Relaxed structures from a DFT study of these cases:
- the reaction In* + F* + C2H6(g) → In(C2H5)* + HF(g) at a top In atom (originally bonded to 3 O and 3 F) on fluorinated bixbyite In2O3(111), with 3.4 F per nm²
- the reaction In(C2H5)* + 2 F* → In vacancy + InF2(C2H5)(g) at a top In atom (originally bonded to 3 O and 3 F) on fluorinated bixbyite In2O3(111), with 3.4 F per nm²
- the reaction In* + 3 F* → In vacancy + InF3(g) at a top In atom (originally bonded to 3 O and 3 F) on fluorinated bixbyite In2O3(111), with 3.4 F per nm²
- the reaction In* + 3 F* + C2H6(g) → In vacancy + InF2(C2H5)(g) + HF(g) at a top In atom (originally bonded to 3 O and 3 F) on fluorinated bixbyite In2O3(111), with 3.4 F per nm²
- gaseous InF2(C2H5)
- the reaction In* + F* + Zn(C2H5)2(g) → In(C2H5)* + ZnF(C2H5)(g) at a top In atom (originally bonded to 3 O and 3 F) on fluorinated bixbyite In2O3(111), with 3.4 F per nm²
- the reaction In* + 3 F* + Zn(C2H5)2(g) → In vacancy + InF2(C2H5)(g) + ZnF(C2H5)(g) at a top In atom (originally bonded to 3 O and 3 F) on fluorinated bixbyite In2O3(111), with 3.4 F per nm²
- a top In atom (originally bonded to 3 O and 3 F) carrying 1 C2H5 (the surface has 1 F fewer) on fluorinated bixbyite In2O3(111), with 3.4 F per nm²

They can include metastable forms and reference structures, such as a clean host or a free molecule. Learned potentials proposed many of the starting structures, and made any amorphous part.

A slab (2 C, 11 F, 5 H, 48 In and 66 O atoms), relaxed in r2SCAN+rVV10 with the first 43 atoms held:
132
Lattice="14.3236 0 0 -7.1618 12.4046 0 0 0 27.5" pbc="T T F"
F 4.151 0.143 6.001
F 12.12 3.526 6
F 5.206 8.733 6
F -0.077 6.39 6.285
F 1.662 9.144 6.285
F -1.592 9.274 6.285
O 3.451 6.006 6.653
O -3.689 6.41 6.653
O 0.23 12.391 6.653
O 8.844 3.03 6.839
O 5.36 3.228 6.839
O 7.274 6.145 6.839
O 10.521 0.148 6.889
O 2.026 3.216 6.889
O 8.93 9.039 6.889
In -1.907 5.341 7.19
In 3.485 8.084 7.189
In -1.586 11.382 7.19
In 3.672 1.929 7.34
In 7.034 1.99 7.258
In 10.812 2.217 7.339
In 9.079 5.097 7.258
In 5.366 5.315 7.258
In 6.993 8.256 7.339
In -0.003 8.269 7.433
In 1.715 5.209 7.535
In -3.512 8.311 7.535
In 1.789 11.287 7.535
In 0.351 2.24 7.654
In -5.401 10.977 7.653
In 5.042 11.591 7.654
O 1.878 0.639 7.798
O 12.827 1.309 7.797
O 6.772 10.455 7.797
O -0.246 4.362 8.107
O 3.502 10.012 8.106
O -3.265 10.432 8.107
O 5.278 0.785 8.201
O 11.001 4.179 8.202
O 5.2 7.438 8.201
O -1.668 7.31 8.318
O 1.661 7.307 8.317
O -0.001 10.191 8.318
O 7.296 2.253 9.324
O 5.441 4.939 9.327
O 8.715 5.21 9.329
O 10.554 1.841 9.538
O 3.458 2.324 9.549
O 7.444 8.215 9.54
O 1.941 4.881 9.697
O -3.91 8.286 9.702
O 1.978 11.645 9.715
O 0.29 2.021 9.839
O -5.559 11.136 9.834
O 5.266 11.645 9.839
In 2.026 0.858 10.206
In 5.392 1.28 10.214
In 12.542 1.347 10.178
In 10.5 4.048 10.211
In 5.565 7.042 10.195
In 6.895 10.186 10.167
In -0.001 4.15 10.301
In -3.572 10.333 10.306
In 3.588 10.349 10.311
In 8.74 1.214 10.435
In 7.154 4.134 10.368
In 3.814 4.204 10.462
In 1.793 6.928 10.471
In 8.903 6.981 10.464
In -2.059 7.399 10.467
In 0.282 10.487 10.469
O -0.283 6.27 10.772
O 1.931 9.042 10.808
O -1.585 9.529 10.775
O -1.925 3.392 10.935
O 5.17 9.023 10.899
O -3.293 12.381 10.962
O 6.856 0.037 11.11
O 10.849 5.93 11.124
O 3.764 6.414 11.131
O 5.593 3.038 11.377
O 8.88 3.335 11.376
O 6.989 6.03 11.385
O 12.629 0.945 12.322
O 7.167 10.434 12.322
O 1.573 0.903 12.381
O 9.074 0.852 12.432
O 0.277 3.971 12.462
O 3.318 4.058 12.462
O 9.027 7.45 12.469
O -3.856 10.159 12.466
O 3.736 10.675 12.598
O 1.496 6.987 12.825
O -1.859 7.62 12.816
O 0.4 10.216 12.826
In -0.341 6.035 12.96
In 2.134 9.093 12.988
In 5.41 9.27 13.025
In -1.753 9.68 12.96
In -1.681 3.061 13.108
In -3.695 12.309 13.131
In 7.302 0.014 13.311
In 3.491 6.024 13.321
In 10.659 6.332 13.321
In 10.793 0.248 13.369
In 1.871 2.916 13.441
In 8.776 9.273 13.437
In 7.114 12.354 13.363
In 8.93 2.97 13.456
In 5.215 3.147 13.455
In 7.285 6.251 13.469
O -2.007 5.054 13.75
O 3.807 8.105 13.744
O -1.783 11.608 13.749
O 7.037 2.111 13.875
O 8.966 5.046 13.893
O 5.457 5.218 13.872
O 3.648 1.826 13.995
O 10.863 2.285 13.986
O 6.945 8.266 14.04
F 0.024 2.152 14.373
F -5.314 11.291 14.364
F 2.179 4.765 14.633
F -4.113 8.109 14.638
F 1.962 11.948 14.619
H 5.164 11.021 14.941
C 5.888 11.835 15.126
H 12.454 0.335 15.334
H 7.245 10.555 16.247
C 6.691 11.485 16.382
H -6.912 12.269 16.613
H 6.036 11.359 17.247

A slab (2 C, 11 F, 5 H, 48 In and 66 O atoms), relaxed in r2SCAN+rVV10 with the first 43 atoms held:
132
Lattice="14.3236 0 0 -7.1618 12.4046 0 0 0 27.5" pbc="T T F"
F 4.151 0.143 6.001
F 12.12 3.526 6
F 5.206 8.733 6
F -0.077 6.39 6.285
F 1.662 9.144 6.285
F -1.592 9.274 6.285
O 3.451 6.006 6.653
O -3.689 6.41 6.653
O 0.23 12.391 6.653
O 8.844 3.03 6.839
O 5.36 3.228 6.839
O 7.274 6.145 6.839
O 10.521 0.148 6.889
O 2.026 3.216 6.889
O 8.93 9.039 6.889
In -1.907 5.341 7.19
In 3.485 8.084 7.189
In -1.586 11.382 7.19
In 3.672 1.929 7.34
In 7.034 1.99 7.258
In 10.812 2.217 7.339
In 9.079 5.097 7.258
In 5.366 5.315 7.258
In 6.993 8.256 7.339
In -0.003 8.269 7.433
In 1.715 5.209 7.535
In -3.512 8.311 7.535
In 1.789 11.287 7.535
In 0.351 2.24 7.654
In -5.401 10.977 7.653
In 5.042 11.591 7.654
O 1.878 0.639 7.798
O 12.827 1.309 7.797
O 6.772 10.455 7.797
O -0.246 4.362 8.107
O 3.502 10.012 8.106
O -3.265 10.432 8.107
O 5.278 0.785 8.201
O 11.001 4.179 8.202
O 5.2 7.438 8.201
O -1.668 7.31 8.318
O 1.661 7.307 8.317
O -0.001 10.191 8.318
O 7.297 2.252 9.324
O 5.442 4.94 9.327
O 8.716 5.21 9.329
O 10.555 1.841 9.538
O 7.444 8.216 9.541
O 3.457 2.323 9.55
O 1.942 4.881 9.696
O -3.909 8.286 9.702
O 1.978 11.645 9.714
O 0.29 2.021 9.839
O -5.56 11.135 9.835
O 5.266 11.645 9.84
In 2.025 0.857 10.209
In 5.391 1.279 10.214
In 12.544 1.347 10.176
In 10.499 4.048 10.211
In 5.566 7.043 10.195
In 6.895 10.187 10.172
In -0.001 4.151 10.299
In -3.572 10.333 10.306
In 3.588 10.347 10.311
In 8.74 1.213 10.435
In 7.154 4.134 10.367
In 3.815 4.204 10.46
In 1.794 6.928 10.47
In 8.903 6.982 10.464
In -2.059 7.399 10.467
In 0.282 10.487 10.468
O -0.283 6.272 10.771
O 1.929 9.041 10.807
O -1.585 9.53 10.775
O -1.925 3.392 10.934
O 5.17 9.022 10.9
O -3.294 12.38 10.964
O 6.856 0.036 11.11
O 10.849 5.93 11.124
O 3.765 6.415 11.132
O 5.595 3.037 11.376
O 8.88 3.333 11.375
O 6.989 6.028 11.385
O 12.63 0.949 12.324
O 7.16 10.439 12.33
O 9.075 0.85 12.431
O 1.57 0.899 12.385
O 0.279 3.975 12.458
O 3.32 4.059 12.46
O 9.027 7.452 12.469
O -3.857 10.157 12.466
O 3.734 10.672 12.592
O 1.497 6.986 12.827
O -1.859 7.621 12.815
O 0.401 10.217 12.828
In -0.341 6.037 12.958
In 2.134 9.092 12.987
In 5.408 9.269 13.028
In -1.754 9.68 12.96
In -1.682 3.066 13.104
In -3.698 12.305 13.135
In 7.303 0.012 13.31
In 3.49 6.022 13.322
In 10.658 6.334 13.321
In 10.798 0.248 13.362
In 1.874 2.916 13.435
In 8.773 9.275 13.439
In 7.106 12.365 13.378
In 8.93 2.969 13.455
In 5.217 3.146 13.454
In 7.285 6.25 13.468
O -2.007 5.055 13.75
O 3.805 8.103 13.745
O -1.783 11.607 13.749
O 7.038 2.108 13.876
O 8.967 5.045 13.891
O 5.457 5.216 13.872
O 3.651 1.826 13.989
O 10.864 2.284 13.984
O 6.944 8.262 14.037
F 0.023 2.157 14.358
F -5.304 11.283 14.376
F 2.18 4.754 14.638
F -4.113 8.105 14.638
F 1.98 11.948 14.62
H 5.013 11.19 14.904
C 5.978 11.675 15.153
H 6.587 10.848 15.535
H 12.265 1.131 15.915
C 12.905 0.312 16.251
H 13.846 0.759 16.568
H 5.27 12.261 17.124

A slab (2 C, 11 F, 5 H, 48 In and 66 O atoms), relaxed in r2SCAN+rVV10 with the first 43 atoms held:
132
Lattice="14.3236 0 0 -7.1618 12.4046 0 0 0 27.5" pbc="T T F"
F 4.151 0.143 6.001
F 12.12 3.526 6
F 5.206 8.733 6
F -0.077 6.39 6.285
F 1.662 9.144 6.285
F -1.592 9.274 6.285
O 3.451 6.006 6.653
O -3.689 6.41 6.653
O 0.23 12.391 6.653
O 8.844 3.03 6.839
O 5.36 3.228 6.839
O 7.274 6.145 6.839
O 10.521 0.148 6.889
O 2.026 3.216 6.889
O 8.93 9.039 6.889
In -1.907 5.341 7.19
In 3.485 8.084 7.189
In -1.586 11.382 7.19
In 3.672 1.929 7.34
In 7.034 1.99 7.258
In 10.812 2.217 7.339
In 9.079 5.097 7.258
In 5.366 5.315 7.258
In 6.993 8.256 7.339
In -0.003 8.269 7.433
In 1.715 5.209 7.535
In -3.512 8.311 7.535
In 1.789 11.287 7.535
In 0.351 2.24 7.654
In -5.401 10.977 7.653
In 5.042 11.591 7.654
O 1.878 0.639 7.798
O 12.827 1.309 7.797
O 6.772 10.455 7.797
O -0.246 4.362 8.107
O 3.502 10.012 8.106
O -3.265 10.432 8.107
O 5.278 0.785 8.201
O 11.001 4.179 8.202
O 5.2 7.438 8.201
O -1.668 7.31 8.318
O 1.661 7.307 8.317
O -0.001 10.191 8.318
O 7.311 2.254 9.328
O 5.471 4.971 9.343
O 8.728 5.23 9.337
O 10.562 1.827 9.55
O 3.464 2.334 9.559
O 7.462 8.243 9.585
O 1.947 4.881 9.693
O -3.917 8.273 9.711
O 1.953 11.651 9.685
O 0.286 2.011 9.843
O -5.565 11.142 9.842
O 5.245 11.655 9.829
In 2.027 0.869 10.242
In 5.398 1.295 10.215
In 12.551 1.323 10.227
In 10.49 3.998 10.19
In 5.587 7.087 10.219
In 6.865 10.232 10.176
In -0.005 4.141 10.291
In -3.561 10.347 10.274
In 3.555 10.324 10.284
In 7.174 4.148 10.367
In -2.06 7.398 10.449
In 8.743 1.195 10.457
In 3.831 4.224 10.463
In 1.787 6.914 10.462
In 8.913 6.995 10.525
In 0.276 10.487 10.457
O 1.871 9.009 10.749
O -0.313 6.267 10.768
O -1.588 9.504 10.752
O 5.19 9.059 10.938
O -1.935 3.371 10.959
O -3.283 12.386 10.967
O 6.851 0.037 11.115
O 10.84 5.901 11.079
O 3.781 6.432 11.122
O 5.615 3.059 11.376
O 8.883 3.334 11.389
O 7.073 6.082 11.402
O 7.096 10.617 12.344
O 1.611 0.931 12.426
O 12.689 0.913 12.404
O 0.321 3.998 12.402
O -3.86 10.113 12.385
O 3.51 10.665 12.404
O 9.087 0.839 12.458
O 3.361 4.092 12.472
O 9.189 7.471 12.669
O 1.494 6.982 12.79
O 0.348 10.193 12.793
In -0.32 6.013 12.949
O -1.914 7.582 12.887
In 2.088 9.085 12.94
In -1.762 9.664 12.916
In -1.671 3.008 13.121
In 5.291 9.449 13.107
In -3.683 12.329 13.144
In 10.7 6.088 13.197
In 8.629 9.414 13.202
In 3.514 6.067 13.317
In 0.129 12.395 13.314
In 10.793 0.148 13.441
In 1.899 2.959 13.439
In 8.937 2.895 13.462
In 5.235 3.167 13.458
In 7.293 6.278 13.494
In -0.021 0.052 13.577
O 3.767 8.139 13.748
O -1.805 11.579 13.744
O -1.958 4.993 13.768
O 7.026 2.092 13.882
O 8.965 5.003 13.886
O 5.486 5.244 13.876
O 6.922 8.323 13.9
O 3.676 1.855 14.007
O 10.865 2.239 14.001
F 0.003 2.435 14.401
F -5.041 11.055 14.411
F 5.01 11.192 14.417
F 2.191 4.82 14.621
F 1.86 11.899 14.623
C 7.161 12.336 15.757
H 7.131 11.267 15.97
H 2.123 0.281 16.147
H 13.359 0.349 16.051
H 1.1 1.705 16.368
C 1.144 0.622 16.481
H 1.084 0.413 17.555

A slab (2 C, 11 F, 5 H, 48 In and 66 O atoms), relaxed in r2SCAN+rVV10 with the first 43 atoms held:
132
Lattice="14.3236 0 0 -7.1618 12.4046 0 0 0 27.5" pbc="T T F"
F 4.151 0.143 6.001
F 12.12 3.526 6
F 5.206 8.733 6
F -0.077 6.39 6.285
F 1.662 9.144 6.285
F -1.592 9.274 6.285
O 3.451 6.006 6.653
O -3.689 6.41 6.653
O 0.23 12.391 6.653
O 8.844 3.03 6.839
O 5.36 3.228 6.839
O 7.274 6.145 6.839
O 10.521 0.148 6.889
O 2.026 3.216 6.889
O 8.93 9.039 6.889
In -1.907 5.341 7.19
In 3.485 8.084 7.189
In -1.586 11.382 7.19
In 3.672 1.929 7.34
In 7.034 1.99 7.258
In 10.812 2.217 7.339
In 9.079 5.097 7.258
In 5.366 5.315 7.258
In 6.993 8.256 7.339
In -0.003 8.269 7.433
In 1.715 5.209 7.535
In -3.512 8.311 7.535
In 1.789 11.287 7.535
In 0.351 2.24 7.654
In -5.401 10.977 7.653
In 5.042 11.591 7.654
O 1.878 0.639 7.798
O 12.827 1.309 7.797
O 6.772 10.455 7.797
O -0.246 4.362 8.107
O 3.502 10.012 8.106
O -3.265 10.432 8.107
O 5.278 0.785 8.201
O 11.001 4.179 8.202
O 5.2 7.438 8.201
O -1.668 7.31 8.318
O 1.661 7.307 8.317
O -0.001 10.191 8.318
O 7.311 2.254 9.328
O 5.471 4.971 9.343
O 8.728 5.23 9.337
O 10.562 1.827 9.55
O 3.465 2.334 9.559
O 7.462 8.243 9.585
O 1.947 4.881 9.693
O -3.917 8.273 9.712
O 1.953 11.651 9.685
O 0.286 2.011 9.843
O -5.565 11.142 9.842
O 5.245 11.656 9.829
In 2.026 0.869 10.242
In 5.398 1.295 10.215
In 12.551 1.323 10.227
In 10.49 3.998 10.19
In 5.587 7.087 10.219
In 6.865 10.232 10.176
In -0.005 4.141 10.291
In -3.561 10.347 10.275
In 3.555 10.324 10.284
In 7.174 4.148 10.367
In -2.059 7.399 10.449
In 8.743 1.195 10.457
In 3.831 4.224 10.463
In 1.787 6.914 10.462
In 8.913 6.995 10.525
In 0.276 10.487 10.457
O 1.871 9.009 10.749
O -0.312 6.267 10.768
O -1.588 9.504 10.753
O 5.19 9.059 10.939
O -1.935 3.371 10.959
O -3.283 12.386 10.967
O 6.851 0.037 11.115
O 10.841 5.901 11.08
O 3.781 6.432 11.122
O 5.615 3.059 11.376
O 8.883 3.334 11.389
O 7.073 6.082 11.402
O 7.096 10.616 12.344
O 1.611 0.932 12.426
O 12.689 0.913 12.405
O 0.321 3.998 12.401
O -3.86 10.113 12.386
O 3.51 10.665 12.404
O 9.087 0.839 12.459
O 3.361 4.092 12.472
O 9.188 7.471 12.668
O 1.494 6.982 12.791
O 0.348 10.193 12.793
In -0.319 6.013 12.949
O -1.914 7.582 12.887
In 2.088 9.085 12.94
In -1.762 9.663 12.917
In -1.671 3.007 13.12
In 5.29 9.45 13.107
In -3.683 12.329 13.144
In 10.7 6.089 13.196
In 8.629 9.414 13.201
In 3.513 6.066 13.316
In 0.129 12.396 13.314
In 10.794 0.147 13.441
In 1.899 2.959 13.439
In 8.937 2.895 13.463
In 5.235 3.167 13.458
In 7.292 6.278 13.494
In -0.02 0.052 13.578
O 3.767 8.139 13.748
O -1.804 11.579 13.744
O -1.958 4.993 13.768
O 7.026 2.092 13.883
O 8.964 5.003 13.885
O 5.485 5.244 13.877
O 6.921 8.323 13.898
O 3.676 1.855 14.007
O 10.865 2.239 14.001
F 0.004 2.435 14.401
F -5.045 11.058 14.409
F 5.01 11.193 14.417
F 2.192 4.819 14.622
F 1.86 11.901 14.624
C 7.16 12.339 15.757
H 13.359 0.357 16.05
H 7.125 11.271 15.973
H 2.123 0.274 16.149
H 1.108 1.705 16.364
C 1.145 0.622 16.482
H 1.082 0.417 17.556

A molecule (2 C, 2 F, 5 H and 1 In atoms), relaxed in r2SCAN+rVV10:
10
pbc="F F F"
In -1.129 0.396 -1.217
F -2.084 1.935 -0.487
F -1.879 0.122 -2.994
C 0.401 -0.657 -0.149
C 0.779 0.024 1.161
H 1.246 -0.74 -0.834
H 0.013 -1.665 0.006
H -0.072 0.115 1.835
H 1.176 1.026 1.001
H 1.548 -0.556 1.677

A molecule (4 C, 4 F, 10 H and 2 In atoms), relaxed in r2SCAN+rVV10:
20
pbc="F F F"
In -0.142 0.023 -1.671
F 1.7 -0.337 -2.175
F 0.271 1.159 0.081
C -2.101 0.516 -2.362
C -2.892 1.164 -1.229
H -2.546 -0.424 -2.69
H -2.01 1.164 -3.233
H -2.454 2.113 -0.921
H -2.939 0.531 -0.341
H -3.917 1.361 -1.554
In 0.073 -0.291 1.624
F -0.282 -1.437 -0.13
F -1.794 0.063 2.036
C 2.006 -0.76 2.398
C 3.012 -0.771 1.251
H 1.929 -1.73 2.891
H 2.25 -0.019 3.159
H 3.082 0.201 0.762
H 2.748 -1.496 0.481
H 4.006 -1.029 1.624

A molecule (4 C, 4 F, 10 H and 2 In atoms), relaxed in r2SCAN+rVV10:
20
pbc="F F F"
In 0.772 1.314 -1.758
F 0.373 2.327 -3.36
F -0.851 1.836 -0.481
C 2.43 0.786 -0.511
C 2.1 0.979 0.966
H 3.286 1.385 -0.818
H 2.656 -0.255 -0.744
H 1.876 2.019 1.203
H 2.945 0.673 1.588
H 1.236 0.387 1.274
In -2.201 0.212 -0.724
F -3.455 0.97 -1.991
F -0.565 -0.324 -1.978
C -2.16 -1.081 0.981
C -1.038 -2.108 0.876
H -3.138 -1.554 1.067
H -2.034 -0.427 1.845
H -1.163 -2.764 0.014
H -1.013 -2.738 1.769
H -0.058 -1.637 0.782
